Relaxed point defects in HfSe3 (P21/m)

Each is one defect in a periodic cell, named by the atoms that it adds and removes. Nearby atoms may have rearranged, and its site needn't be the most stable one. Unless it was free, the lattice is the bulk crystal's, which may come from another functional.

One interstitial H atom (HHf12Se36, charge +1), relaxed in r2SCAN+rVV10:
49
Lattice="4.1542 0 9.3744 10.8088 0 -0.012 0 11.1782 0" pbc="T T T"
Se 1.883 2.778 1.535
Se 4.96 2.795 1.565
Se 7.338 2.785 1.554
Se 10.312 2.802 1.592
Se 1.906 6.504 1.573
Se 4.933 6.519 1.609
Se 7.317 6.506 1.561
Se 10.33 6.522 1.599
Se 1.898 10.226 1.56
Se 4.946 10.241 1.587
Se 7.328 10.221 1.553
Se 10.323 10.232 1.585
Hf 6.185 0.921 3.167
Hf 11.495 0.92 3.163
Hf 6.157 4.65 3.189
Hf 11.522 4.65 3.186
Hf 6.144 8.376 3.198
Hf 11.536 8.374 3.194
Se 3.431 0.942 4.073
H 3.433 2.553 4.142
Se 8.835 0.922 4.179
Se 3.428 4.61 4.16
Se 8.834 4.648 4.188
Se 3.43 8.404 4.184
Se 8.834 8.376 4.19
Se 11.556 10.249 5.148
Se 6.117 2.778 5.158
Se 11.555 2.779 5.153
Se 6.12 6.51 5.158
Se 11.551 6.511 5.152
Se 6.118 10.25 5.153
Hf 8.829 2.781 6.146
Hf 8.828 6.511 6.147
Hf 8.83 10.242 6.146
Hf 3.424 6.525 6.156
Hf 3.426 10.222 6.194
Hf 3.424 2.819 6.268
Se 10.04 0.918 7.735
Se 10.036 4.64 7.735
Se 4.638 8.371 7.745
Se 10.04 8.373 7.73
Se 4.64 0.914 7.754
Se 7.657 0.932 7.784
Se 13.054 0.926 7.792
Se 4.637 4.68 7.772
Se 7.654 4.652 7.777
Se 13.051 4.686 7.801
Se 7.659 8.386 7.782
Se 13.059 8.382 7.781

One interstitial H atom (HHf12Se36, charge -1), loosely relaxed in r2SCAN+rVV10:
49
Lattice="4.1542 0 9.3744 10.8088 0 -0.012 0 11.1782 0" pbc="T T T"
Se 1.897 2.805 1.625
Se 4.894 2.782 1.623
Se 7.3 2.801 1.595
Se 10.304 2.783 1.638
Se 1.897 6.522 1.598
Se 4.904 6.516 1.604
Se 7.301 6.518 1.59
Se 10.316 6.516 1.618
Se 1.906 10.248 1.606
Se 4.916 10.232 1.594
Se 7.31 10.25 1.599
Se 10.327 10.238 1.612
Hf 6.113 0.932 3.216
Hf 11.524 0.924 3.231
Hf 6.102 4.653 3.216
Hf 11.515 4.667 3.231
Hf 6.118 8.38 3.224
Hf 11.528 8.381 3.222
Se 3.41 0.918 4.229
Se 8.806 0.905 4.232
Se 3.408 4.671 4.237
Se 8.804 4.672 4.23
Se 3.423 8.382 4.218
Se 8.818 8.377 4.199
Se 6.11 2.792 5.179
Se 11.512 2.794 5.187
Se 6.105 6.505 5.156
Se 11.526 6.526 5.179
Se 11.529 10.242 5.174
Se 6.101 10.26 5.154
Hf 3.407 2.79 6.172
Hf 8.803 2.794 6.167
Hf 3.452 6.571 6.235
Hf 8.77 6.572 6.219
Hf 3.445 10.201 6.23
Hf 8.76 10.184 6.22
Se 7.399 8.375 7.634
Se 10.313 8.377 7.604
Se 4.78 8.389 7.749
Se 4.613 0.937 7.803
Se 7.608 0.942 7.8
Se 9.994 0.901 7.776
Se 13.034 0.934 7.793
Se 4.619 4.641 7.795
Se 7.613 4.649 7.805
Se 9.998 4.667 7.782
Se 13.041 4.666 7.791
Se 13.104 8.392 7.813
H 9.678 8.419 8.936

One interstitial H atom (HHf24Se72, atomic moments summing to 0.7 μB), loosely relaxed in r2SCAN+rVV10:
97
Lattice="6.6545 -7.4521 -9.3864 6.6545 7.4521 -9.3864 9.5586 -7.4521 9.3684" pbc="T T T"
Se 12.849 -0.933 -17.14
Se 11.343 -2.795 -14.588
Se 16.753 -2.795 -14.563
Se 11.334 0.927 -14.58
Se 14.033 -0.915 -13.607
Hf 16.69 -4.678 -12.612
Hf 11.355 -4.638 -12.597
Hf 11.354 -0.951 -12.597
Se 12.646 -2.795 -11.092
Se 15.435 -2.793 -11.127
Se 10.16 -2.795 -11.014
Se 10.186 0.932 -10.991
Se 12.532 0.936 -11.031
Se 8.544 -8.389 -7.794
Se 13.942 -8.39 -7.796
Se 19.347 -8.389 -7.798
Se 6.188 -4.652 -7.754
Se 8.537 -4.655 -7.807
Se 13.943 -4.66 -7.792
Se 19.352 -4.663 -7.783
Se 6.19 -0.937 -7.756
Se 8.539 -0.942 -7.806
Se 13.944 -0.935 -7.789
Se 6.194 2.797 -7.754
Se 8.543 2.791 -7.794
Se 11.594 -8.387 -7.742
Se 16.998 -8.386 -7.744
Se 11.596 -4.659 -7.745
Se 16.999 -4.655 -7.748
Se 11.597 -0.928 -7.745
Se 11.593 2.799 -7.741
Hf 7.379 -6.514 -6.181
Hf 12.792 -6.525 -6.166
Hf 18.194 -6.532 -6.164
Hf 7.383 -2.797 -6.171
Hf 12.788 -2.796 -6.165
Hf 18.194 -2.797 -6.156
Hf 7.379 0.92 -6.181
Hf 12.79 0.933 -6.165
Hf 7.385 4.655 -6.167
Se 15.487 -10.247 -5.198
Se 10.073 -6.519 -5.202
Se 15.49 -6.527 -5.2
Se 4.678 -2.795 -5.196
Se 10.08 -2.794 -5.207
Se 15.486 -2.794 -5.204
Se 4.679 0.936 -5.193
Se 10.072 0.93 -5.201
Se 12.792 -8.373 -4.203
Se 18.206 -8.385 -4.204
Se 7.386 -4.657 -4.207
Se 12.788 -4.66 -4.201
Se 18.195 -4.663 -4.203
Se 7.386 -0.935 -4.207
Se 12.788 -0.932 -4.201
Se 7.378 2.774 -4.221
Hf 15.503 -12.094 -3.214
Hf 10.036 -8.362 -3.227
Hf 15.503 -8.398 -3.215
Hf 4.682 -4.662 -3.234
Hf 10.084 -4.652 -3.241
Hf 15.489 -4.662 -3.242
Hf 4.682 -0.927 -3.234
Hf 10.083 -0.936 -3.24
Hf 15.489 -0.926 -3.242
Se 11.528 -10.246 -1.768
Se 16.783 -10.248 -1.702
Se 5.877 -2.797 -1.657
Se 11.277 -2.797 -1.655
Se 16.683 -2.797 -1.664
Se 14.336 -10.244 -1.597
Se 8.91 -6.489 -1.605
Se 11.257 -6.538 -1.647
Se 14.336 -6.516 -1.612
Se 16.683 -6.515 -1.649
Se 3.53 -2.793 -1.605
Se 8.929 -2.792 -1.613
Se 14.336 -2.793 -1.615
Se 3.531 0.935 -1.605
Se 5.877 0.922 -1.643
Se 8.909 0.905 -1.605
Se 11.257 0.946 -1.647
Se 14.335 0.931 -1.612
H 11.113 -10.235 -0.355
Se 10.347 -8.387 1.635
Se 12.699 -8.383 1.607
Se 7.286 -4.659 1.591
Se 10.343 -4.655 1.643
Se 12.692 -4.66 1.589
Hf 11.538 -6.514 3.224
Hf 6.139 -2.796 3.227
Hf 11.542 -2.797 3.221
Se 8.836 -6.514 4.187
Se 11.54 -8.382 5.183
Se 6.136 -4.67 5.185
Se 11.551 -4.658 5.184
Se 10.028 -6.531 7.738

One Hf vacancy (Hf15Se48), relaxed in r2SCAN+rVV10:
63
Lattice="-1.2502 7.4521 9.3804 1.2502 7.4521 -9.3804 -10.8088 -7.4521 0.012" pbc="T T T"
Se -4.704 2.822 -7.718
Se 0.925 6.668 -7.684
Hf -3.431 4.663 -6.18
Se -9.176 1.095 -5.992
Se -6.139 0.949 -5.183
Se -6.161 4.648 -5.204
Se -0.723 4.663 -5.203
Se -0.777 8.416 -5.112
Se -8.844 -1.008 -4.161
Se -3.426 2.818 -4.201
Se -3.394 6.55 -4.231
Se -8.859 2.882 -4.086
Hf -6.142 -0.914 -3.255
Hf -6.109 2.768 -3.231
Hf -0.734 2.8 -3.232
Hf -6.13 6.53 -3.23
Hf -0.687 6.483 -3.192
Hf -0.733 10.288 -3.158
Se -4.926 4.675 -1.658
Se -4.91 8.388 -1.662
Se -10.342 -2.82 -1.584
Se -7.289 -2.789 -1.614
Se -10.328 0.932 -1.606
Se -7.284 0.923 -1.594
Se -4.927 0.921 -1.626
Se -1.903 0.962 -1.571
Se -7.285 4.64 -1.609
Se -1.899 4.648 -1.584
Se -10.351 4.69 -1.612
Se -7.266 8.38 -1.571
Se -1.876 8.369 -1.571
Se -1.907 12.147 -1.545
Se -8.904 6.119 1.317
Se -3.596 10.239 1.544
Se -8.946 -1.051 1.618
Se -5.863 -0.917 1.589
Se -3.501 -0.935 1.571
Se -8.915 2.618 1.576
Se -5.806 2.846 1.556
Se -3.436 2.801 1.614
Se -3.55 6.52 1.579
Se -5.931 6.565 1.64
Se -0.493 6.552 1.639
Se -0.448 10.317 1.594
Se -10.565 -4.624 1.67
Hf -10.105 0.943 3.242
Hf -4.713 0.95 3.161
Hf -10.032 4.648 3.209
Hf -4.677 4.68 3.201
Hf -4.72 8.399 3.219
Hf -10.125 -2.672 3.357
Se -7.385 0.928 4.173
Se -7.368 4.64 4.18
Se -1.989 4.667 4.212
Se -2.001 8.395 4.182
Se -10.08 2.781 5.194
Se -4.654 2.789 5.16
Se -4.689 6.532 5.18
Se -10.096 -0.846 5.276
Hf -7.38 2.792 6.146
Hf -2.007 6.555 6.171
Se -6.179 4.652 7.718
Se -11.606 0.947 7.756
